Relaxed structures from a DFT study of Cl substituting for Al at the coincidence interface of Al-terminated θ-CuAl2(001) with Ti(0001)

They can include metastable forms and reference structures, such as a clean host or a free molecule. Learned potentials proposed many of the starting structures, and made any amorphous part.

A periodic cell (Al59ClCu30Ti60), relaxed in r2SCAN with the first 33 atoms held:
150
Lattice="6.0007 6.0007 0 -12.0015 6.0007 0 -1.7239 -0.3663 21.6312" pbc="T T T"
Cu -4.832 5.656 0.276
Al -7.832 8.625 0.277
Al -4.163 10.399 0.41
Al -1.536 2.36 0.466
Ti 0.922 6.165 18.392
Ti -7.492 8.605 18.368
Ti -3.84 4.972 18.502
Ti -0.301 1.353 18.566
Ti -6.139 2.636 18.611
Ti 3.599 5.186 18.623
Ti -8.747 3.722 18.656
Ti -0.957 4.064 18.813
Ti -9.323 6.45 18.86
Ti -4.796 7.582 18.874
Ti 1.766 3.114 19.14
Ti -6.548 5.341 19.232
Ti -2.065 6.854 19.246
Ti -3.009 1.9 19.301
Ti -5.499 10.45 19.293
Cu -2.578 4.207 20.701
Cu 0.561 7.338 20.675
Cu -8.02 9.751 20.707
Al -4.906 3.702 20.839
Cu -11.01 6.674 20.825
Al 1.985 5.353 20.946
Al -6.831 7.6 20.859
Al -1.377 0.163 21.082
Al -0.518 2.738 21.098
Al -9.131 5.097 21.092
Al -7.426 2.849 21.201
Al -4.099 6.186 21.247
Cu -3.94 8.69 21.194
Al -0.828 5.589 21.53
Cu -3.822 7.805 1.309
Cu -6.872 10.854 1.299
Cu -1.003 4.822 1.384
Cu -10.016 7.783 1.386
Cu 2.035 7.764 1.379
Cu -6.729 4.513 1.482
Al -7.891 6.679 2.363
Al -5.977 8.681 2.454
Al 0.044 2.771 2.633
Al -3.001 3.805 2.578
Al 3.021 3.841 2.558
Al 1.076 5.741 2.635
Al -1.956 6.786 2.589
Al 4.104 6.767 2.618
Al -2.837 9.743 2.61
Al -10.819 5.707 2.658
Al -4.892 5.785 2.721
Al 0.026 8.603 2.72
Cu -6.888 10.741 3.709
Cu -3.904 1.759 3.782
Cu -6.926 4.787 3.835
Cu -0.957 4.776 3.765
Cu -9.905 7.763 3.76
Cu -3.95 7.826 3.774
Al 0.023 0.813 4.949
Al 3.034 5.686 4.934
Al -7.881 8.737 4.912
Al -1.88 2.724 4.955
Al -4.869 3.816 4.982
Al 1.118 3.851 4.958
Al -8.953 5.749 4.981
Al -3.022 5.762 4.954
Al 0.016 6.836 4.967
Al -5.995 6.867 5.002
Al -1.883 8.728 5.025
Al -4.876 9.832 4.96
Cu -0.971 4.819 6.133
Cu -6.897 10.765 6.13
Cu -3.933 1.73 6.171
Cu -6.914 4.787 6.209
Cu -9.947 7.786 6.153
Cu -3.949 7.828 6.2
Al -1.87 0.771 7.23
Al -0.054 2.758 7.235
Al -5.899 2.736 7.342
Al 3.148 3.726 7.293
Al -3.077 3.86 7.26
Al 1.137 5.632 7.328
Al -1.901 6.909 7.289
Al -10.9 5.784 7.382
Al -4.937 5.842 7.393
Al -7.891 6.866 7.352
Al -5.965 8.771 7.396
Al -2.966 9.879 7.398
Cu -1.119 4.91 8.495
Cu -3.766 1.693 8.56
Cu -6.899 4.811 8.628
Cu -10.003 7.842 8.596
Cu -6.882 10.804 8.627
Cu -3.934 7.879 8.684
Al -0.369 1.143 9.494
Al -1.597 8.562 9.482
Al 2.923 5.218 9.554
Al 0.575 3.629 9.713
Al -3.306 5.753 9.684
Al -8.894 5.852 9.704
Al -4.773 10.017 9.676
Al -2.227 3.215 9.791
Al -5.006 3.581 9.845
Al -7.882 8.716 9.788
Al -5.926 6.755 9.874
Cl 0.494 6.569 10.459
Ti -3.282 1.222 11.348
Ti -1.378 5.44 11.431
Ti -10.302 7.799 11.402
Ti -7.065 4.361 11.525
Ti -3.185 8.143 11.549
Ti -6.803 11.522 11.52
Ti 1.341 4.847 11.937
Ti -7.818 6.962 11.919
Ti -5.896 8.836 11.861
Ti -0.887 2.47 12.049
Ti -3.547 3.848 12.091
Ti -9.823 4.894 12.137
Ti -0.041 7.867 12.261
Ti -4.789 6.094 12.355
Ti -8.408 9.552 12.412
Ti -2.089 6.983 13.937
Ti -0.981 4.476 14.01
Ti 3.769 5.714 13.967
Ti -3.189 2.208 14.061
Ti 1.469 3.297 14.095
Ti -9.424 6.853 14.083
Ti -5.761 10.565 14.07
Ti -5.618 3.515 14.155
Ti -8.343 3.643 14.181
Ti -6.852 5.808 14.167
Ti -4.501 8.121 14.152
Ti 1.14 6.052 14.367
Ti -0.065 1.167 14.461
Ti -7.177 8.354 14.565
Ti -3.548 4.893 14.697
Ti -0.28 7.567 16.014
Ti -8.688 9.933 16.118
Ti -9.856 5.044 16.214
Ti -1.462 2.74 16.325
Ti -5.089 6.351 16.361
Ti -3.032 0.593 16.485
Ti -6.684 4.178 16.605
Ti 0.719 4.221 16.613
Ti -1.726 5.428 16.638
Ti -10.231 7.714 16.625
Ti -4.149 3.003 16.71
Ti -12.517 5.411 16.67
Ti -7.731 6.598 16.658
Ti -2.9 7.897 16.685
Ti -5.401 8.999 16.657

A periodic cell (Al59ClCu30Ti60), relaxed in r2SCAN with the first 33 atoms held:
150
Lattice="6.0007 6.0007 0 -12.0015 6.0007 0 -1.7239 -0.3663 21.6312" pbc="T T T"
Cu -4.832 5.656 0.276
Al -7.832 8.625 0.277
Al -4.163 10.399 0.41
Al -1.536 2.36 0.466
Ti 0.922 6.165 18.392
Ti -7.492 8.605 18.368
Ti -3.84 4.972 18.502
Ti -0.301 1.353 18.566
Ti -6.139 2.636 18.611
Ti 3.599 5.186 18.623
Ti -8.747 3.722 18.656
Ti -0.957 4.064 18.813
Ti -9.323 6.45 18.86
Ti -4.796 7.582 18.874
Ti 1.766 3.114 19.14
Ti -6.548 5.341 19.232
Ti -2.065 6.854 19.246
Ti -3.009 1.9 19.301
Ti -5.499 10.45 19.293
Cu -2.578 4.207 20.701
Cu 0.561 7.338 20.675
Cu -8.02 9.751 20.707
Al -4.906 3.702 20.839
Cu -11.01 6.674 20.825
Al 1.985 5.353 20.946
Al -6.831 7.6 20.859
Al -1.377 0.163 21.082
Al -0.518 2.738 21.098
Al -9.131 5.097 21.092
Al -7.426 2.849 21.201
Al -4.099 6.186 21.247
Cu -3.94 8.69 21.194
Al -0.828 5.589 21.53
Cu -3.821 7.817 1.304
Cu -6.866 10.856 1.305
Cu -0.993 4.836 1.38
Cu -10.014 7.783 1.389
Cu 2.043 7.771 1.374
Cu -6.721 4.527 1.487
Al -7.889 6.688 2.372
Al -5.978 8.695 2.457
Al 0.053 2.779 2.635
Al -2.997 3.828 2.565
Al 3.042 3.835 2.567
Al 1.094 5.749 2.634
Al -1.943 6.81 2.573
Al 4.121 6.772 2.619
Al -2.821 9.749 2.599
Al -10.813 5.709 2.664
Al -4.899 5.806 2.721
Al 0.035 8.617 2.717
Cu -6.877 10.745 3.726
Cu -3.886 1.781 3.769
Cu -6.927 4.803 3.845
Cu -0.946 4.794 3.756
Cu -9.889 7.766 3.766
Cu -3.949 7.848 3.764
Al -1.848 2.739 4.939
Al 3.05 5.704 4.929
Al -3.018 5.772 4.916
Al 0.041 0.82 4.963
Al -4.861 3.84 4.972
Al 1.135 3.861 4.952
Al -8.946 5.763 5.008
Al -6.005 6.888 4.999
Al 0.037 6.857 4.96
Al -7.896 8.764 4.967
Al -1.882 8.756 5.018
Al -4.863 9.855 4.973
Cu -3.888 1.784 6.143
Cu -0.956 4.835 6.125
Cu -6.905 4.792 6.239
Cu -9.933 7.806 6.168
Cu -3.949 7.847 6.181
Cu -6.881 10.77 6.155
Al -1.854 0.754 7.238
Al -0.009 2.816 7.237
Al 1.206 5.682 7.247
Al -1.909 6.914 7.186
Al -5.882 2.726 7.33
Al -3.042 3.906 7.258
Al -4.932 5.846 7.344
Al 3.123 3.796 7.397
Al -10.87 5.776 7.396
Al -7.876 6.856 7.356
Al -5.958 8.772 7.408
Al -2.902 9.832 7.472
Cu -3.711 1.727 8.531
Cu -1.052 5.028 8.513
Cu -10.023 7.875 8.618
Cu -6.824 4.671 8.702
Cu -3.899 7.854 8.675
Cu -6.883 10.812 8.655
Al -0.42 1.204 9.467
Al -1.454 8.148 9.544
Al -3.453 5.666 9.63
Al -8.883 5.792 9.673
Al -7.904 8.659 9.749
Al -4.789 9.969 9.697
Al -2.191 3.285 9.797
Al 0.584 3.675 9.782
Al 0.642 6.431 9.756
Al -5.946 6.774 9.82
Al -5 3.298 9.925
Cl 3.351 5.261 11.22
Ti -1.447 5.566 11.336
Ti -10.32 7.64 11.347
Ti -3.367 1.473 11.408
Ti -7.05 4.296 11.48
Ti -3.219 8.112 11.517
Ti -12.33 5.648 11.632
Ti -7.796 6.901 11.859
Ti -5.877 8.783 11.88
Ti -0.842 2.595 12.093
Ti -3.537 3.992 12.086
Ti 1.122 4.889 12.064
Ti -0.054 7.648 12.067
Ti -9.755 4.81 12.158
Ti -4.815 6.118 12.343
Ti -8.503 9.311 12.554
Ti 3.744 5.67 13.848
Ti -2.076 6.999 13.918
Ti -5.603 3.408 14.032
Ti -1.002 4.542 14.022
Ti -9.462 6.857 14.014
Ti -3.136 2.248 14.111
Ti -6.849 5.749 14.141
Ti -5.743 10.504 14.103
Ti 1.392 3.327 14.195
Ti -8.323 3.613 14.214
Ti -4.477 8.094 14.168
Ti -0.118 1.128 14.418
Ti 1.131 6.115 14.434
Ti -7.148 8.283 14.607
Ti -3.599 4.915 14.709
Ti -0.298 7.561 16.053
Ti -8.665 9.929 16.096
Ti -9.853 5.036 16.211
Ti -1.437 2.747 16.341
Ti -5.119 6.347 16.38
Ti -3.015 0.582 16.464
Ti -6.669 4.155 16.567
Ti -1.744 5.422 16.643
Ti -10.236 7.708 16.614
Ti -4.143 2.997 16.695
Ti 0.739 4.235 16.656
Ti -12.513 5.411 16.667
Ti -7.743 6.565 16.658
Ti -2.914 7.886 16.695
Ti -5.402 8.999 16.671

A periodic cell (Al59ClCu30Ti60), relaxed in r2SCAN with the first 33 atoms held:
150
Lattice="6.0007 6.0007 0 -12.0015 6.0007 0 -1.7239 -0.3663 21.6312" pbc="T T T"
Cu -4.832 5.656 0.276
Al -7.832 8.625 0.277
Al -4.163 10.399 0.41
Al -1.536 2.36 0.466
Ti 0.922 6.165 18.392
Ti -7.492 8.605 18.368
Ti -3.84 4.972 18.502
Ti -0.301 1.353 18.566
Ti -6.139 2.636 18.611
Ti 3.599 5.186 18.623
Ti -8.747 3.722 18.656
Ti -0.957 4.064 18.813
Ti -9.323 6.45 18.86
Ti -4.796 7.582 18.874
Ti 1.766 3.114 19.14
Ti -6.548 5.341 19.232
Ti -2.065 6.854 19.246
Ti -3.009 1.9 19.301
Ti -5.499 10.45 19.293
Cu -2.578 4.207 20.701
Cu 0.561 7.338 20.675
Cu -8.02 9.751 20.707
Al -4.906 3.702 20.839
Cu -11.01 6.674 20.825
Al 1.985 5.353 20.946
Al -6.831 7.6 20.859
Al -1.377 0.163 21.082
Al -0.518 2.738 21.098
Al -9.131 5.097 21.092
Al -7.426 2.849 21.201
Al -4.099 6.186 21.247
Cu -3.94 8.69 21.194
Al -0.828 5.589 21.53
Cu -3.83 7.802 1.305
Cu -6.878 10.848 1.3
Cu -1.002 4.817 1.384
Cu -10.027 7.771 1.385
Cu 2.032 7.755 1.375
Cu -6.731 4.511 1.481
Al -7.907 6.67 2.363
Al -5.991 8.673 2.453
Al 0.038 2.76 2.634
Al -3.009 3.802 2.566
Al 3.015 3.817 2.562
Al 1.07 5.731 2.637
Al -1.962 6.781 2.582
Al 4.103 6.761 2.618
Al -2.839 9.729 2.601
Al -10.829 5.694 2.658
Al -4.91 5.777 2.72
Al 0.017 8.596 2.712
Cu -6.903 10.721 3.712
Cu -3.913 1.76 3.772
Cu -6.942 4.779 3.836
Cu -0.966 4.766 3.765
Cu -9.907 7.744 3.763
Cu -3.972 7.817 3.762
Al 0.028 0.788 4.947
Al -1.871 2.707 4.938
Al -3.039 5.745 4.93
Al 3.021 5.676 4.917
Al -7.898 8.72 4.943
Al -4.884 3.812 4.988
Al 1.108 3.83 4.96
Al -8.976 5.722 4.995
Al -6.015 6.848 5.012
Al 0 6.838 4.958
Al -1.914 8.733 5.01
Al -4.894 9.818 4.954
Cu -3.923 1.734 6.149
Cu -0.99 4.799 6.133
Cu -6.916 10.745 6.132
Cu -6.93 4.751 6.226
Cu -9.967 7.772 6.165
Cu -3.971 7.811 6.184
Al -1.841 0.788 7.176
Al -1.912 6.89 7.199
Al -5.896 2.703 7.349
Al -0.025 2.789 7.274
Al 3.08 3.733 7.326
Al -3.067 3.852 7.266
Al 1.149 5.639 7.254
Al -7.91 6.816 7.329
Al -10.893 5.732 7.364
Al -4.973 5.792 7.359
Al -5.978 8.748 7.408
Al -2.963 9.824 7.406
Cu -3.722 1.642 8.541
Cu -1.091 4.991 8.525
Cu -10.051 7.785 8.631
Cu -3.896 7.765 8.634
Cu -6.953 10.816 8.584
Cu -6.915 4.64 8.706
Al -0.461 1.156 9.507
Al -1.507 8.203 9.558
Al 2.955 5.217 9.694
Al -3.531 5.629 9.697
Al -8.914 5.812 9.682
Al -2.24 3.246 9.792
Al 0.549 3.668 9.792
Al 0.563 6.432 9.772
Al -6.037 6.733 9.841
Al -7.951 8.688 9.785
Al -5.021 3.235 9.946
Cl -4.745 9.951 10.413
Ti -3.3 1.279 11.412
Ti -1.473 5.53 11.365
Ti -10.368 7.788 11.445
Ti -7.027 4.326 11.521
Ti -3.212 8.144 11.575
Ti -6.729 11.541 11.581
Ti -7.932 6.931 11.901
Ti 1.264 4.962 11.97
Ti -6.004 8.715 12.002
Ti -0.916 2.487 12.067
Ti -3.527 3.939 12.077
Ti -0.043 7.623 12.102
Ti -9.773 4.971 12.3
Ti -4.821 6.155 12.373
Ti -8.439 9.607 12.395
Ti -2.073 6.997 13.92
Ti -5.599 3.446 14.022
Ti -0.965 4.521 13.991
Ti 3.788 5.731 13.991
Ti -3.159 2.233 14.102
Ti 1.466 3.32 14.099
Ti -6.848 5.82 14.139
Ti -5.763 10.559 14.124
Ti -8.294 3.643 14.213
Ti -9.399 6.905 14.163
Ti -4.468 8.151 14.189
Ti -0.052 1.173 14.441
Ti 1.165 6.07 14.404
Ti -7.174 8.374 14.586
Ti -3.554 4.897 14.683
Ti -0.275 7.571 16.022
Ti -8.688 9.94 16.127
Ti -9.843 5.04 16.209
Ti -1.447 2.755 16.314
Ti -5.082 6.355 16.353
Ti -3.023 0.609 16.506
Ti -6.652 4.171 16.57
Ti 0.725 4.231 16.62
Ti -1.726 5.43 16.633
Ti -10.232 7.718 16.644
Ti -4.142 3.013 16.691
Ti -12.509 5.42 16.684
Ti -7.715 6.588 16.663
Ti -2.894 7.898 16.695
Ti -5.392 9.004 16.684

A periodic cell (Al59ClCu30Ti60), relaxed in r2SCAN with the first 33 atoms held:
150
Lattice="6.0007 6.0007 0 -12.0015 6.0007 0 -1.7239 -0.3663 21.6312" pbc="T T T"
Cu -4.832 5.656 0.276
Al -7.832 8.625 0.277
Al -4.163 10.399 0.41
Al -1.536 2.36 0.466
Ti 0.922 6.165 18.392
Ti -7.492 8.605 18.368
Ti -3.84 4.972 18.502
Ti -0.301 1.353 18.566
Ti -6.139 2.636 18.611
Ti 3.599 5.186 18.623
Ti -8.747 3.722 18.656
Ti -0.957 4.064 18.813
Ti -9.323 6.45 18.86
Ti -4.796 7.582 18.874
Ti 1.766 3.114 19.14
Ti -6.548 5.341 19.232
Ti -2.065 6.854 19.246
Ti -3.009 1.9 19.301
Ti -5.499 10.45 19.293
Cu -2.578 4.207 20.701
Cu 0.561 7.338 20.675
Cu -8.02 9.751 20.707
Al -4.906 3.702 20.839
Cu -11.01 6.674 20.825
Al 1.985 5.353 20.946
Al -6.831 7.6 20.859
Al -1.377 0.163 21.082
Al -0.518 2.738 21.098
Al -9.131 5.097 21.092
Al -7.426 2.849 21.201
Al -4.099 6.186 21.247
Cu -3.94 8.69 21.194
Al -0.828 5.589 21.53
Cu -3.799 7.825 1.294
Cu -6.846 10.879 1.287
Cu -0.951 4.814 1.393
Cu -9.986 7.809 1.411
Cu 2.032 7.8 1.376
Cu -6.703 4.547 1.501
Al -7.868 6.713 2.406
Al -5.94 8.72 2.428
Al -2.975 3.833 2.574
Al 3.055 3.85 2.57
Al 1.104 5.76 2.638
Al -1.927 6.799 2.559
Al 4.12 6.782 2.607
Al -2.798 9.771 2.596
Al 0.069 2.774 2.663
Al -10.776 5.738 2.656
Al -4.87 5.818 2.722
Al 0.033 8.63 2.739
Cu -3.918 7.865 3.744
Cu -6.847 10.765 3.684
Cu -3.883 1.796 3.776
Cu -0.921 4.801 3.779
Cu -9.858 7.788 3.822
Cu -6.901 4.826 3.875
Al 0.086 0.86 4.94
Al -1.84 2.752 4.936
Al 3.041 5.702 4.884
Al -2.993 5.78 4.922
Al -7.837 8.75 4.935
Al -4.8 9.893 4.928
Al 1.145 3.837 5.011
Al -4.854 3.856 5.01
Al -5.968 6.891 5.007
Al 0.037 6.876 4.961
Al -1.857 8.799 5.026
Al -8.878 5.817 5.081
Cu -3.907 7.857 6.144
Cu -6.854 10.804 6.074
Cu -3.895 1.792 6.156
Cu -0.926 4.827 6.154
Cu -6.878 4.823 6.306
Cu -9.884 7.804 6.309
Al -1.78 0.848 7.073
Al -3.017 3.898 7.241
Al 3.201 3.875 7.234
Al 1.187 5.706 7.246
Al -1.838 6.96 7.175
Al -10.82 5.703 7.252
Al -4.898 5.861 7.322
Al -5.955 8.764 7.285
Al -5.842 2.788 7.415
Al 0.042 2.83 7.379
Al -2.862 9.867 7.464
Al -7.891 6.801 7.66
Cu -1.095 5.034 8.532
Cu -3.658 1.658 8.56
Cu -3.811 7.865 8.579
Cu -6.799 10.956 8.565
Cu -9.858 8.28 8.788
Cu -6.793 4.763 8.874
Al -0.943 1.241 9.541
Al 2.888 5.145 9.636
Al -1.506 8.197 9.591
Al -3.506 5.687 9.659
Al -7.6 8.926 9.713
Al -4.887 9.746 9.697
Al -2.362 3.372 9.834
Al 0.557 6.432 9.78
Al -5.835 6.953 9.777
Al 0.373 3.656 9.938
Al -5.05 3.234 10.027
Cl -9.983 6.075 10.317
Ti -3.326 1.256 11.37
Ti -1.494 5.548 11.37
Ti -7.969 6.749 11.445
Ti -3.34 7.998 11.495
Ti -6.86 11.48 11.486
Ti -7.144 4.122 11.69
Ti -10.67 7.833 11.797
Ti 1.244 4.997 12.033
Ti -6.029 8.688 11.974
Ti -1.117 2.462 12.099
Ti -3.565 3.938 12.134
Ti -9.811 4.647 12.242
Ti -0.002 7.577 12.172
Ti -5.006 6.068 12.302
Ti -8.551 9.421 12.295
Ti 3.717 5.649 13.924
Ti -2.105 6.971 13.918
Ti -1.011 4.496 14.003
Ti -6.946 5.77 14.041
Ti -9.415 6.823 14.044
Ti -3.223 2.189 14.11
Ti 1.441 3.299 14.15
Ti -5.651 3.426 14.073
Ti -5.793 10.539 14.063
Ti -4.542 8.082 14.176
Ti -0.092 1.152 14.425
Ti -8.364 3.565 14.357
Ti 1.106 6.052 14.478
Ti -7.217 8.341 14.532
Ti -3.609 4.897 14.69
Ti -0.326 7.558 16.062
Ti -8.697 9.914 16.14
Ti -9.896 5.045 16.224
Ti -1.467 2.731 16.318
Ti -5.149 6.331 16.362
Ti -3.034 0.581 16.487
Ti -6.683 4.164 16.582
Ti 0.712 4.203 16.646
Ti -1.759 5.398 16.623
Ti -7.76 6.582 16.618
Ti -10.245 7.697 16.619
Ti -4.161 2.994 16.704
Ti -12.531 5.407 16.657
Ti -2.945 7.847 16.699
Ti -5.425 8.989 16.659

A slab (Al59ClCu30Ti60, net moment 5.9 μB), relaxed in r2SCAN with the first 33 atoms held:
150
Lattice="6.0007 6.0007 0 -12.0015 6.0007 0 0 0 32.61" pbc="T T F"
Ti -7.492 8.605 13.248
Ti 0.922 6.165 13.272
Ti -0.301 1.353 13.446
Ti -3.84 4.972 13.382
Ti 3.599 5.186 13.503
Ti -0.138 8.637 13.491
Ti -2.746 9.723 13.536
Ti -0.957 4.064 13.693
Ti -9.323 6.45 13.74
Ti -4.796 7.582 13.754
Ti 1.766 3.114 14.02
Ti -6.548 5.341 14.112
Ti -2.065 6.854 14.126
Ti -3.009 1.9 14.181
Ti -5.499 10.45 14.173
Cu -2.578 4.207 15.581
Cu 0.561 7.338 15.555
Cu -8.02 9.751 15.587
Al -4.906 3.702 15.719
Cu -11.01 6.674 15.705
Al -6.831 7.6 15.739
Al 1.985 5.353 15.826
Al -0.518 2.738 15.978
Al -9.131 5.097 15.972
Al 4.624 6.164 15.962
Al -4.099 6.186 16.127
Cu -3.94 8.69 16.074
Al -1.425 8.85 16.081
Al -0.828 5.589 16.41
Cu -6.556 5.29 16.787
Al -9.556 8.259 16.788
Al -5.887 10.033 16.922
Al -3.26 1.994 16.977
Cl -4.336 9.571 4.951
Ti -2.105 5.555 6.497
Ti -6.997 4.18 6.648
Ti 2.477 6.777 6.63
Ti -2.997 8.236 6.601
Ti 0.705 4.689 6.698
Ti 5.327 5.891 6.686
Ti -7.944 7.062 6.669
Ti -5.928 8.874 6.728
Ti 1.285 1.74 6.759
Ti -3.99 3.599 6.808
Ti -9.725 4.979 6.947
Ti -1.341 2.502 7.052
Ti 3.451 3.713 7.117
Ti -0.133 7.337 7.087
Ti -4.851 6.165 7.209
Ti -5.748 3.309 8.923
Ti -1.033 4.464 8.876
Ti 3.773 5.664 8.875
Ti -6.854 5.814 8.926
Ti -2.095 7.004 8.938
Ti -5.667 10.61 8.892
Ti -3.254 2.189 9.025
Ti 1.498 3.336 8.957
Ti -9.421 6.831 8.99
Ti -4.559 8.114 8.992
Ti -2.448 9.691 9.128
Ti 1.137 6.013 9.184
Ti -7.243 8.434 9.25
Ti -0.117 1.252 9.288
Ti -3.639 4.852 9.38
Ti 3.289 3.891 11.037
Ti -0.28 7.498 10.977
Ti -1.506 2.718 11.239
Ti -9.886 5.037 11.223
Ti -5.095 6.333 11.192
Ti -6.721 4.171 11.44
Ti 2.921 6.583 11.383
Ti 0.681 4.219 11.474
Ti -1.811 5.391 11.47
Ti -7.741 6.63 11.467
Ti -10.271 7.709 11.503
Ti -5.462 8.985 11.479
Ti -6.548 11.436 11.5
Ti -4.187 3.03 11.559
Ti -2.932 7.893 11.571
Cu 3.396 4.488 17.819
Cu -5.542 7.428 17.822
Cu 0.263 1.408 17.889
Cu -2.715 4.451 17.911
Cu 0.319 7.388 17.907
Cu -2.448 10.136 17.982
Al -9.61 6.311 18.881
Al -7.691 8.323 18.962
Al -1.665 2.404 19.147
Al -4.701 3.416 19.118
Al 1.288 3.477 19.064
Al -3.666 6.412 19.112
Al 2.373 6.403 19.148
Al -4.55 9.357 19.113
Al -6.604 5.395 19.232
Al -0.649 5.377 19.17
Al -1.692 8.228 19.238
Al -6.549 11.337 19.171
Cu 3.372 4.378 20.235
Cu 0.384 1.392 20.256
Cu -8.645 4.409 20.327
Cu -2.671 4.396 20.311
Cu -5.67 7.439 20.278
Cu 0.372 7.394 20.323
Al -3.603 2.354 21.514
Al -6.604 3.446 21.538
Al -0.608 3.457 21.506
Al 1.298 5.345 21.507
Al -10.681 5.367 21.482
Al -4.718 5.373 21.5
Al -1.698 6.446 21.524
Al 4.31 6.446 21.462
Al -7.727 6.478 21.517
Al -3.605 8.345 21.523
Al -9.617 8.37 21.457
Al -6.621 9.44 21.464
Cu 0.342 1.396 22.664
Cu -8.666 4.402 22.717
Cu -2.67 4.411 22.704
Cu 3.345 4.41 22.661
Cu -5.665 7.41 22.692
Cu 0.348 7.401 22.727
Al 1.307 3.44 23.829
Al -4.74 9.461 23.824
Al -6.613 11.334 23.798
Al -1.693 2.35 23.852
Al -4.708 3.454 23.895
Al -6.617 5.372 23.867
Al -0.607 5.356 23.888
Al -9.617 6.46 23.887
Al -3.599 6.475 23.866
Al 2.4 6.462 23.862
Al -7.67 8.41 23.932
Al -1.701 8.373 23.899
Cu 0.372 1.383 25.13
Cu 3.351 4.426 25.109
Cu -5.651 7.427 25.127
Cu -8.692 4.443 25.181
Cu -2.66 4.428 25.167
Cu 0.369 7.406 25.202
Al -4.995 11.096 26.027
Al -3.486 2.29 26.088
Al -0.584 3.438 26.116
Al -6.596 3.518 26.137
Al 1.283 5.265 26.105
Al -4.761 5.379 26.122
Al 4.332 6.429 26.129
Al -7.739 6.537 26.108
Al -1.763 6.54 26.112
Al -9.584 8.368 26.117
Al -3.624 8.364 26.14

A slab (Al59ClCu30Ti60, net moment 6.5 μB), relaxed in r2SCAN with the first 33 atoms held:
150
Lattice="6.0007 6.0007 0 -12.0015 6.0007 0 0 0 32.61" pbc="T T F"
Ti -7.492 8.605 13.248
Ti 0.922 6.165 13.272
Ti -0.301 1.353 13.446
Ti -3.84 4.972 13.382
Ti 3.599 5.186 13.503
Ti -0.138 8.637 13.491
Ti -2.746 9.723 13.536
Ti -0.957 4.064 13.693
Ti -9.323 6.45 13.74
Ti -4.796 7.582 13.754
Ti 1.766 3.114 14.02
Ti -6.548 5.341 14.112
Ti -2.065 6.854 14.126
Ti -3.009 1.9 14.181
Ti -5.499 10.45 14.173
Cu -2.578 4.207 15.581
Cu 0.561 7.338 15.555
Cu -8.02 9.751 15.587
Al -4.906 3.702 15.719
Cu -11.01 6.674 15.705
Al -6.831 7.6 15.739
Al 1.985 5.353 15.826
Al -0.518 2.738 15.978
Al -9.131 5.097 15.972
Al 4.624 6.164 15.962
Al -4.099 6.186 16.127
Cu -3.94 8.69 16.074
Al -1.425 8.85 16.081
Al -0.828 5.589 16.41
Cu -6.556 5.29 16.787
Al -9.556 8.259 16.788
Al -5.887 10.033 16.922
Al -3.26 1.994 16.977
Ti -2.145 5.584 6.493
Ti -7.033 4.197 6.625
Ti 2.477 6.781 6.649
Ti 1.299 1.799 6.703
Ti 0.708 4.711 6.693
Ti 5.41 5.875 6.683
Ti -7.881 7.081 6.692
Ti -3.024 8.301 6.704
Ti -5.912 8.976 6.739
Ti -3.982 3.599 6.793
Ti -1.34 2.505 7.038
Ti -9.728 4.93 7.021
Ti 3.45 3.722 7.11
Ti -0.161 7.315 7.092
Ti -4.886 6.175 7.162
Ti -5.76 3.296 8.896
Ti -1.036 4.472 8.861
Ti 3.782 5.667 8.859
Ti -6.854 5.792 8.935
Ti -5.668 10.606 8.95
Ti -3.251 2.195 9.023
Ti 1.502 3.342 8.954
Ti -9.43 6.828 8.951
Ti -2.107 6.993 8.963
Ti -4.586 8.095 9
Ti 1.14 6.019 9.184
Ti -2.454 9.677 9.19
Ti -0.114 1.258 9.264
Ti -7.255 8.429 9.252
Ti -3.656 4.855 9.353
Ti 3.293 3.898 11.038
Ti -0.282 7.498 10.977
Ti -1.501 2.716 11.233
Ti -9.887 5.05 11.231
Ti -5.096 6.324 11.203
Ti -6.714 4.166 11.437
Ti 2.922 6.586 11.38
Ti 0.682 4.22 11.471
Ti -1.816 5.381 11.461
Ti -7.74 6.627 11.468
Ti -10.269 7.713 11.486
Ti -5.463 8.986 11.488
Ti -6.549 11.444 11.509
Ti -4.184 3.031 11.552
Ti -2.934 7.878 11.586
Cu 3.399 4.491 17.817
Cu -5.545 7.427 17.826
Cu 0.259 1.412 17.886
Cu -2.726 4.45 17.906
Cu 0.319 7.391 17.904
Cu -2.446 10.139 17.984
Al -9.613 6.309 18.861
Al 1.281 3.486 19.049
Al -7.693 8.314 18.954
Al -1.674 2.407 19.142
Al -4.71 3.423 19.12
Al -3.675 6.406 19.116
Al 2.382 6.414 19.148
Al -4.55 9.358 19.109
Al -6.605 5.396 19.229
Al -0.666 5.39 19.167
Al -1.689 8.238 19.242
Al -6.542 11.338 19.161
Cu 0.379 1.399 20.245
Cu 3.379 4.377 20.222
Cu -8.647 4.411 20.334
Cu -2.68 4.405 20.306
Cu -5.665 7.441 20.285
Cu 0.371 7.398 20.323
Al 4.291 6.469 21.442
Al -9.6 8.36 21.419
Al -3.624 2.383 21.519
Al -6.618 3.434 21.544
Al -0.609 3.472 21.478
Al -10.672 5.374 21.464
Al -4.736 5.361 21.52
Al 1.298 5.356 21.489
Al -7.692 6.454 21.527
Al -1.694 6.464 21.521
Al -3.592 8.356 21.534
Al -6.604 9.454 21.458
Cu 0.346 1.407 22.63
Cu 3.346 4.42 22.63
Cu -8.653 4.415 22.727
Cu -2.669 4.421 22.699
Cu -5.657 7.418 22.702
Cu 0.353 7.411 22.735
Al -1.695 2.361 23.811
Al 1.316 3.445 23.791
Al -0.585 5.343 23.846
Al -9.609 6.502 23.832
Al -3.553 6.526 23.82
Al 2.427 6.455 23.84
Al -7.708 8.395 23.823
Al -4.727 9.491 23.841
Al -6.615 11.371 23.794
Al -4.72 3.488 23.956
Al -6.584 5.371 23.956
Al -1.562 8.505 24.061
Cu 0.365 1.411 25.077
Cu -2.656 4.436 25.142
Cu 3.344 4.435 25.093
Cu -8.683 4.498 25.161
Cu -5.643 7.427 25.157
Cu 0.427 7.383 25.171
Al -3.44 2.262 26.067
Al 2.331 2.46 26.133
Al -0.596 3.433 26.088
Al 1.251 5.277 26.077
Al 4.376 6.426 26.105
Al -1.678 6.521 26.094
Al -7.826 6.643 26.065
Al -3.546 8.395 26.085
Al -6.624 9.498 26.096
Al -4.773 11.331 26.081
Al -4.369 5.707 26.343
Cl -5.145 4.924 28.175
